Relaxed structures from a DFT study of Mg on In's site next to Si on In's site in In2O3 (Ia-3); on the In site with 6 O at 2.13 to 2.23 Å

They can include metastable forms, forms that only their symmetry keeps from distorting, and reference structures, such as a clean host or a free molecule. Many lattices were held, and may come from another functional. Learned potentials proposed many of the starting structures, and made any amorphous part.

A supercell with the defect (62 In, 1 Mg, 96 O and 1 Si atoms), relaxed in r2SCAN:
160
Lattice="0 -10.157 -10.157 0 -10.157 10.157 -10.157 0 10.157" pbc="T T T"
In -2.215 -10.165 -7.614
In -0.006 -7.621 -7.277
O -1.028 -11.616 -6.416
O -1.425 -8.824 -6.057
Mg -2.644 -12.254 -5.116
In -5.065 -10.155 -5.078
In -0.041 -10.223 -5.086
O -3.633 -8.808 -4.097
O -4.114 -11.575 -3.759
O -1.392 -11.293 -3.708
O -0.968 -6.496 -3.728
O -1.646 -14.313 -3.59
In -0.077 -12.734 -2.821
In -2.864 -10.209 -2.572
Si -2.485 -15.268 -2.519
In -2.202 -5.079 -2.538
In -0.001 -17.763 -2.281
In -5.052 -12.672 -2.234
In 0.001 -7.625 -2.2
O -3.56 -14.368 -1.57
O -1.346 -9.216 -1.45
O -1.709 -16.291 -1.405
O -6.424 -11.132 -1.417
O -4.103 -8.756 -1.341
O -0.968 -3.66 -1.348
O -0.843 -13.598 -1.107
O -3.668 -11.55 -0.965
O -1.422 -6.427 -0.969
In -0.003 -20.287 0.002
In -5.052 -15.248 -0.007
In 0.001 -15.165 -0.033
In -2.504 -13.023 0.027
In -7.612 -12.359 0.002
In -5.08 -10.158 0.001
In -2.545 -7.963 -0.004
In -5.089 -5.076 0.013
In -2.537 -2.874 -0.003
O -3.61 -16.563 0.944
O -1.427 -1.311 0.946
O -1.427 -11.475 1.012
O -6.513 -8.817 0.971
O -3.66 -6.414 0.999
O -0.997 -18.832 1.303
O -4.096 -13.817 1.296
O -6.047 -11.585 1.343
O -0.968 -8.716 1.317
O -4.11 -3.647 1.349
O -8.824 -11.125 1.422
O -3.747 -9.186 1.428
O -6.432 -6.06 1.435
O -1.339 -4.092 1.407
O -1.33 -14.29 1.472
In -5.074 -7.61 2.215
In -0.02 -2.531 2.223
In -7.288 -10.156 2.539
In -2.202 -10.16 2.537
In -2.872 -15.237 2.558
In -2.875 -5.033 2.566
In -5.088 -12.702 2.874
In -5.041 -2.518 2.913
O -1.336 -6.031 3.626
O -4.111 -16.653 3.724
O -1.338 -16.213 3.677
O -6.44 -14.26 3.651
O -3.748 -11.132 3.652
O -8.83 -9.194 3.653
O -6.049 -8.731 3.737
O -6.39 -4.106 3.662
O -3.748 -0.946 3.661
O -9.253 -13.852 3.78
O -0.968 -11.605 3.761
O -4.094 -6.497 3.802
O -3.673 -13.893 4.101
O -6.522 -11.504 4.109
O -1.429 -8.853 4.068
O -8.717 -6.423 4.105
O -3.578 -3.692 4.164
In -2.536 -17.438 5.083
In -5.1 -15.238 5.078
In -7.665 -13.044 5.077
In -2.543 -12.353 5.08
In -5.094 -10.165 5.072
In -7.622 -7.964 5.08
In -2.509 -7.309 5.056
In -10.15 -5.082 5.086
In -5.006 -5.021 5.088
In -7.607 -2.889 5.073
In -0.043 -5.148 5.151
O -1.424 -13.889 6.048
O -3.679 -8.786 6.042
O -6.408 -6.419 6.036
O -6.519 -16.572 6.061
O -8.766 -11.525 6.058
O -0.843 -6.778 6.203
O -6.087 -13.81 6.417
O -4.114 -11.576 6.414
O -9.211 -8.752 6.403
O -6.026 -3.668 6.428
O -6.395 -19.343 6.51
O -3.749 -16.198 6.499
O -8.888 -14.267 6.522
O -1.342 -11.107 6.522
O -6.435 -9.189 6.499
O -8.797 -4.127 6.507
O -3.566 -5.995 6.682
In -5.077 -17.779 7.288
In -5.077 -7.632 7.278
In -7.304 -15.235 7.621
In -7.974 -10.169 7.605
In -2.884 -10.145 7.612
In -7.248 -5.083 7.613
In -5.088 -12.7 7.954
O -8.888 -16.212 8.726
O -3.748 -14.268 8.736
O -6.405 -11.126 8.724
O -1.355 -9.072 8.726
O -8.796 -6.034 8.731
O -6.081 -16.662 8.824
O -9.159 -11.542 8.806
O -4.125 -8.745 8.806
O -6.021 -6.496 8.815
O -9.194 -1.418 8.823
O -8.755 -18.956 9.174
O -6.519 -13.903 9.185
O -3.641 -11.493 9.173
O -8.733 -8.797 9.18
O -6.41 -3.726 9.18
In -2.568 -7.92 10.102
In -7.645 -17.436 10.167
In -7.619 -12.341 10.156
In -10.155 -10.157 10.154
In -5.078 -10.171 10.165
In -7.616 -7.273 10.161
In -10.155 -5.076 10.158
O -6.504 -8.817 11.123
O -8.719 -3.733 11.14
O -8.699 -13.885 11.153
O -9.238 -16.63 11.469
O -6.041 -11.586 11.504
O -9.184 -6.497 11.492
O -8.819 -11.122 11.585
O -3.736 -9.169 11.557
O -6.401 -6.045 11.579
In -10.146 -12.695 12.365
In -5.078 -7.627 12.352
In -7.951 -15.226 12.703
In -7.271 -10.164 12.7
In -7.974 -5.089 12.709
In -10.154 -7.619 13.034
O -8.819 -9.194 13.801
O -9.181 -13.82 13.906
O -6.047 -8.729 13.895
O -6.513 -11.495 14.273
O -8.717 -6.431 14.259
In -10.147 -10.166 15.229
In -7.613 -7.971 15.232
O -8.735 -11.529 16.209
O -9.131 -8.802 16.577
In -10.152 -12.7 17.433
In -7.946 -10.169 17.774
